Relaxed crystal structures

CsCu2Br3 (Cmcm), relaxed in PBE:
{"group": "Cmcm", "cell": {"a": 9.844, "b": 13.244, "c": 5.763}, "sites": [["Cs", "4c", 0, 0.6771, 0.25], ["Cu", "8e", 0.1357, 0, 0], ["Br", "4c", 0, 0.123, 0.25], ["Br", "8g", 0.2751, 0.8888, 0.25]]}

InSeBr (R3m), relaxed in PBE:
{"group": "R3m", "cell": {"a": 4.008, "c": 21.904}, "sites": [["In", "3a", 0, 0, 0], ["Se", "3a", 0, 0, 0.2726], ["Br", "3a", 0, 0, 0.7503]]}

Li5SeBr3 (P3m1), relaxed in PBE:
{"group": "P3m1", "cell": {"a": 4.215, "c": 13.683}, "sites": [["Se", "1a", 0, 0, 0], ["Br", "1b", "1/3", "2/3", 0.2636], ["Br", "1a", 0, 0, 0.5076], ["Br", "1c", "2/3", "1/3", 0.753], ["Li", "1b", "1/3", "2/3", 0.0758], ["Li", "1a", 0, 0, 0.3162], ["Li", "1c", "2/3", "1/3", 0.5619], ["Li", "1a", 0, 0, 0.8146], ["Li", "1c", "2/3", "1/3", 0.9535]]}

Be3SeBr4 (I212121), relaxed in PBE:
{"group": "I2_12_12_1", "cell": {"a": 15.399, "b": 10.649, "c": 5.277}, "sites": [["Se", "4a", 0.3367, 0, 0.25], ["Be", "4b", 0.25, 0.1155, 0], ["Be", "8d", 0.4149, 0.122, 0.5213], ["Br", "4a", 0.0011, 0, 0.25], ["Br", "8d", 0.3305, 0.2399, 0.762], ["Br", "4c", 0, 0.25, 0.698]]}

Be7Se2Br10 (C222), relaxed in PBE:
{"group": "C222", "cell": {"a": 16.083, "b": 5.344, "c": 10.316}, "sites": [["Be", "2a", 0, 0, 0], ["Be", "4f", 0.3254, 0, 0.5], ["Be", "8l", 0.1693, 0.0159, 0.2539], ["Se", "4k", 0.25, 0.25, 0.6295], ["Br", "4k", 0.25, 0.25, 0.1315], ["Br", "8l", 0.0932, 0.2591, 0.3799], ["Br", "8l", 0.084, 0.7832, 0.13]]}

Mg3SeBr4 (I212121), relaxed in PBE:
{"group": "I2_12_12_1", "cell": {"a": 17.663, "b": 12.062, "c": 5.974}, "sites": [["Se", "4a", 0.3358, 0, 0.25], ["Mg", "4b", 0.25, 0.1222, 0], ["Mg", "8d", 0.4163, 0.1239, 0.5137], ["Br", "4a", 0.0002, 0, 0.25], ["Br", "8d", 0.3322, 0.245, 0.7564], ["Br", "4c", 0, 0.25, 0.7176]]}

Be7Se2Br10 (P1), relaxed in PBE:
{"group": "P1", "cell": {"a": 6.418, "b": 8.433, "c": 9.837, "alpha": 89.4, "beta": 87.41, "gamma": 105.76}, "sites": [["Se", "1a", 0.7143, 0.6429, 0.2143], ["Se", "1a", 0.1369, 0.4225, 0.1381], ["Br", "1a", -0.0336, 0.015, -0.0034], ["Br", "1a", 0.2734, 0.8407, 0.277], ["Br", "1a", 0.4517, 0.7761, 0.9247], ["Br", "1a", 0.5408, 0.7256, 0.5579], ["Br", "1a", 0.9008, 0.6142, 0.861], ["Br", "1a", -0.0174, 0.5031, 0.492], ["Br", "1a", 0.2571, 0.3773, 0.7676], ["Br", "1a", 0.4017, 0.3034, 0.4303], ["Br", "1a", 0.5664, 0.229, 0.0825], ["Br", "1a", 0.8179, 0.0601, 0.3508], ["Be", "1a", 0.7584, 0.7569, 0.0065], ["Be", "1a", 0.032, 0.5995, 0.2804], ["Be", "1a", 0.1897, 0.5454, 0.9274], ["Be", "1a", 0.2978, 0.4858, 0.557], ["Be", "1a", 0.4559, 0.4014, 0.2176], ["Be", "1a", 0.8686, 0.1784, 0.1464], ["Be", "1a", 0.5839, 0.8127, 0.3453]]}

CuGaBr4 (P-42c), relaxed in PBE:
{"group": "P-42c", "cell": {"a": 6.01, "c": 10.662}, "sites": [["Cu", "2e", 0, 0, 0], ["Ga", "2b", 0.5, 0, 0.25], ["Br", "8n", 0.267, 0.2277, 0.122]]}
